Relaxed structures: Fm-3m Al(111) on P63/mmc InSe(0001)

19 cells of Al(111) on 9 of InSe(0001), with [5-3-2] along [11-20]; the film is strained by −1.5% and −1.5% in the plane and +1.4% along its normal. The learned potential PET-MAD placed the film on the substrate, for up to three pairs of terminations. DFT then relaxed up to 6 Å on each side of the interface, with the rest of the substrate held and the rest of the film rigid, and the same atoms of each slab alone.

The interface (Al114In54Se54), relaxed in r2SCAN+rVV10:
222
Lattice="12.0769 0 0 -6.0385 10.4589 0 0 0 50.4" pbc="T T F"
Se 0.006 2.33 6.761
Se 4.032 2.33 6.761
Se 8.058 2.33 6.761
Se -2.006 5.816 6.761
Se 2.019 5.816 6.761
Se 6.045 5.816 6.761
Se -4.019 9.303 6.761
Se 0.006 9.303 6.761
Se 4.032 9.303 6.761
In 2.019 1.17 8.03
In 6.044 1.17 8.03
In 10.07 1.17 8.03
In 0.006 4.656 8.03
In 4.031 4.656 8.03
In 8.057 4.656 8.03
In -2.007 8.142 8.03
In 2.019 8.142 8.03
In 6.044 8.142 8.03
In 2.013 1.162 10.828
In 6.038 1.162 10.828
In 10.064 1.162 10.828
In 0 4.648 10.828
In 4.026 4.648 10.828
In 8.051 4.648 10.828
In -2.013 8.135 10.828
In 2.013 8.135 10.828
In 6.038 8.135 10.828
Se 0 2.324 12.096
Se 4.026 2.324 12.096
Se 8.051 2.324 12.096
Se -2.013 5.811 12.096
Se 2.013 5.811 12.096
Se 6.038 5.811 12.096
Se -4.026 9.297 12.096
Se 0 9.297 12.096
Se 4.026 9.297 12.096
Se 2.013 1.162 15.225
Se 6.038 1.162 15.225
Se 10.064 1.162 15.225
Se 0 4.648 15.225
Se 4.026 4.648 15.225
Se 8.051 4.648 15.225
Se -2.013 8.135 15.225
Se 2.013 8.135 15.225
Se 6.038 8.135 15.225
In 0 2.324 16.492
In 4.026 2.324 16.492
In 8.051 2.324 16.492
In -2.013 5.811 16.492
In 2.013 5.811 16.492
In 6.038 5.811 16.492
In -4.026 9.297 16.492
In 0 9.297 16.492
In 4.026 9.297 16.492
In 0 2.324 19.283
In 4.026 2.324 19.283
In 8.051 2.324 19.283
In -2.013 5.811 19.283
In 2.013 5.811 19.283
In 6.038 5.811 19.283
In -4.026 9.297 19.283
In 0 9.297 19.283
In 4.026 9.297 19.283
Se 2.013 1.162 20.551
Se 6.038 1.162 20.551
Se 10.064 1.162 20.551
Se 0 4.648 20.551
Se 4.026 4.648 20.551
Se 8.051 4.648 20.551
Se -2.013 8.135 20.551
Se 2.013 8.135 20.551
Se 6.038 8.135 20.551
Se 0 2.324 23.68
Se 4.026 2.324 23.68
Se 8.051 2.324 23.68
Se -2.013 5.811 23.68
Se 2.013 5.811 23.68
Se 6.038 5.811 23.68
Se -4.026 9.297 23.68
Se 0 9.297 23.68
Se 4.026 9.297 23.68
In 2.012 1.161 24.941
In 6.037 1.163 24.93
In 10.065 1.161 24.932
In -0.001 4.647 24.927
In 4.026 4.648 24.926
In 8.052 4.649 24.93
In -2.013 8.136 24.937
In 2.013 8.136 24.925
In 6.04 8.135 24.939
In 10.078 1.125 27.71
In 2.026 1.161 27.732
In 6.052 1.164 27.705
In 0.026 4.63 27.697
In 4.053 4.643 27.696
In 8.096 4.634 27.704
In -1.965 8.129 27.721
In 2.037 8.117 27.693
In 6.072 8.104 27.728
Se -0.012 2.319 29.018
Se 4.041 2.336 29.015
Se 8.072 2.31 28.989
Se -1.97 5.801 29.005
Se 2.032 5.797 28.984
Se 6.072 5.767 29.009
Se -3.991 9.284 29.034
Se 0.052 9.305 29.008
Se 4.042 9.256 29.015
Al -0.702 2.642 32.034
Al -3.881 9.245 31.966
Al 4.383 0.428 32.142
Al 9.156 0.987 32.138
Al 6.604 2.086 32.127
Al 4.067 3.194 32.051
Al 8.835 3.746 32.127
Al 1.523 4.284 32.131
Al 6.289 4.835 32.07
Al -1.015 5.391 32.081
Al 3.751 5.945 32.134
Al -3.573 6.496 32.136
Al 1.202 7.048 32.12
Al 5.971 7.604 32.145
Al -1.346 8.137 32.144
Al 3.426 8.691 32.053
Al 0.892 9.8 32.066
Al 5.658 10.353 32.14
Al 1.849 1.535 32.152
Al 1.221 0.059 34.466
Al 5.985 0.614 34.474
Al 10.751 1.173 34.471
Al 3.442 1.722 34.475
Al 8.207 2.27 34.479
Al 0.893 2.819 34.472
Al 5.661 3.372 34.461
Al -1.641 3.918 34.46
Al 3.125 4.466 34.469
Al 7.884 5.019 34.472
Al 0.576 5.571 34.471
Al 5.348 6.12 34.474
Al -1.962 6.67 34.476
Al 2.805 7.228 34.47
Al 7.573 7.782 34.466
Al 0.263 8.326 34.47
Al 5.024 8.874 34.473
Al -2.292 9.422 34.466
Al 2.484 9.971 34.462
Al 2.809 0.256 36.784
Al 7.576 0.806 36.784
Al 0.266 1.356 36.784
Al 5.034 1.907 36.784
Al 9.801 2.457 36.784
Al 2.491 3.008 36.784
Al 7.258 3.558 36.784
Al -0.052 4.109 36.784
Al 4.716 4.659 36.784
Al -2.594 5.21 36.784
Al 2.173 5.76 36.784
Al 6.94 6.311 36.784
Al -0.369 6.861 36.784
Al 4.398 7.412 36.784
Al -2.912 7.962 36.784
Al 1.855 8.512 36.784
Al 6.623 9.063 36.784
Al -0.687 9.613 36.784
Al 4.08 10.164 36.784
Al 4.398 0.439 39.112
Al 9.165 0.989 39.112
Al 1.855 1.54 39.112
Al 6.623 2.09 39.112
Al -0.687 2.641 39.112
Al 4.08 3.191 39.112
Al 8.847 3.742 39.112
Al 1.538 4.292 39.112
Al 6.305 4.843 39.112
Al -1.005 5.393 39.112
Al 3.762 5.944 39.112
Al -3.547 6.494 39.112
Al 1.22 7.045 39.112
Al 5.987 7.595 39.112
Al -1.323 8.146 39.112
Al 3.445 8.696 39.112
Al -3.865 9.246 39.112
Al 0.902 9.797 39.112
Al 5.669 10.347 39.112
Al 1.226 0.068 41.434
Al 5.993 0.618 41.434
Al 10.76 1.169 41.434
Al 3.45 1.719 41.434
Al 8.217 2.27 41.434
Al 0.908 2.82 41.434
Al 5.675 3.371 41.434
Al -1.635 3.921 41.434
Al 3.132 4.472 41.434
Al 7.9 5.022 41.434
Al 0.59 5.572 41.434
Al 5.357 6.123 41.434
Al -1.953 6.673 41.434
Al 2.815 7.224 41.434
Al 7.582 7.774 41.434
Al 0.272 8.325 41.434
Al 5.039 8.875 41.434
Al -2.27 9.426 41.434
Al 2.497 9.976 41.434
Al 2.817 0.247 43.773
Al 7.584 0.797 43.773
Al 0.275 1.348 43.773
Al 5.042 1.898 43.773
Al 9.809 2.449 43.773
Al 2.499 2.999 43.773
Al 7.266 3.55 43.773
Al -0.043 4.1 43.773
Al 4.724 4.651 43.773
Al -2.586 5.201 43.773
Al 2.181 5.752 43.773
Al 6.949 6.302 43.773
Al -0.361 6.853 43.773
Al 4.406 7.403 43.773
Al -2.904 7.954 43.773
Al 1.864 8.504 43.773
Al 6.631 9.055 43.773
Al -0.679 9.605 43.773
Al 4.088 10.155 43.773

The strained slab of Fm-3m Al(111) alone (Al114), relaxed in r2SCAN+rVV10:
114
Lattice="12.0769 0 0 -6.0385 10.4589 0 0 0 25.6" pbc="T T F"
Al 4.383 0.433 6.964
Al 9.151 0.983 6.964
Al 1.841 1.534 6.964
Al 6.608 2.084 6.964
Al -0.702 2.635 6.964
Al 4.066 3.185 6.964
Al 8.833 3.735 6.964
Al 1.523 4.286 6.964
Al 6.29 4.836 6.964
Al -1.019 5.387 6.964
Al 3.748 5.937 6.964
Al -3.562 6.488 6.964
Al 1.205 7.038 6.964
Al 5.972 7.589 6.964
Al -1.337 8.139 6.964
Al 3.43 8.69 6.964
Al -3.88 9.24 6.964
Al 0.887 9.79 6.964
Al 5.655 10.341 6.964
Al 1.211 0.064 9.322
Al 5.979 0.614 9.322
Al 10.746 1.165 9.322
Al 3.436 1.715 9.322
Al 8.203 2.266 9.322
Al 0.894 2.816 9.322
Al 5.661 3.367 9.322
Al -1.649 3.917 9.322
Al 3.118 4.468 9.322
Al 7.886 5.018 9.322
Al 0.576 5.568 9.322
Al 5.343 6.119 9.322
Al -1.967 6.669 9.322
Al 2.8 7.22 9.322
Al 7.568 7.77 9.322
Al 0.258 8.321 9.322
Al 5.025 8.871 9.322
Al -2.284 9.422 9.322
Al 2.483 9.972 9.322
Al 2.803 0.252 11.636
Al 7.57 0.803 11.636
Al 0.26 1.353 11.636
Al 5.027 1.904 11.636
Al 9.794 2.454 11.636
Al 2.485 3.005 11.636
Al 7.252 3.555 11.636
Al -0.058 4.106 11.636
Al 4.709 4.656 11.636
Al -2.6 5.207 11.636
Al 2.167 5.757 11.636
Al 6.934 6.308 11.636
Al -0.376 6.858 11.636
Al 4.392 7.409 11.636
Al -2.918 7.959 11.636
Al 1.849 8.509 11.636
Al 6.616 9.06 11.636
Al -0.693 9.61 11.636
Al 4.074 10.161 11.636
Al 4.392 0.436 13.963
Al 9.159 0.986 13.963
Al 1.849 1.537 13.963
Al 6.616 2.087 13.963
Al -0.693 2.638 13.963
Al 4.074 3.188 13.963
Al 8.841 3.739 13.963
Al 1.531 4.289 13.963
Al 6.298 4.84 13.963
Al -1.011 5.39 13.963
Al 3.756 5.941 13.963
Al -3.554 6.491 13.963
Al 1.213 7.042 13.963
Al 5.981 7.592 13.963
Al -1.329 8.142 13.963
Al 3.438 8.693 13.963
Al -3.872 9.243 13.963
Al 0.896 9.794 13.963
Al 5.663 10.344 13.963
Al 1.219 0.065 16.285
Al 5.987 0.615 16.285
Al 10.754 1.166 16.285
Al 3.444 1.716 16.285
Al 8.211 2.267 16.285
Al 0.901 2.817 16.285
Al 5.669 3.368 16.285
Al -1.641 3.918 16.285
Al 3.126 4.468 16.285
Al 7.893 5.019 16.285
Al 0.584 5.569 16.285
Al 5.351 6.12 16.285
Al -1.959 6.67 16.285
Al 2.808 7.221 16.285
Al 7.576 7.771 16.285
Al 0.266 8.322 16.285
Al 5.033 8.872 16.285
Al -2.277 9.423 16.285
Al 2.491 9.973 16.285
Al 2.811 0.244 18.624
Al 7.578 0.794 18.624
Al 0.268 1.345 18.624
Al 5.035 1.895 18.624
Al 9.803 2.446 18.624
Al 2.493 2.996 18.624
Al 7.26 3.547 18.624
Al -0.05 4.097 18.624
Al 4.718 4.648 18.624
Al -2.592 5.198 18.624
Al 2.175 5.749 18.624
Al 6.942 6.299 18.624
Al -0.368 6.849 18.624
Al 4.4 7.4 18.624
Al -2.91 7.95 18.624
Al 1.857 8.501 18.624
Al 6.624 9.051 18.624
Al -0.685 9.602 18.624
Al 4.082 10.152 18.624
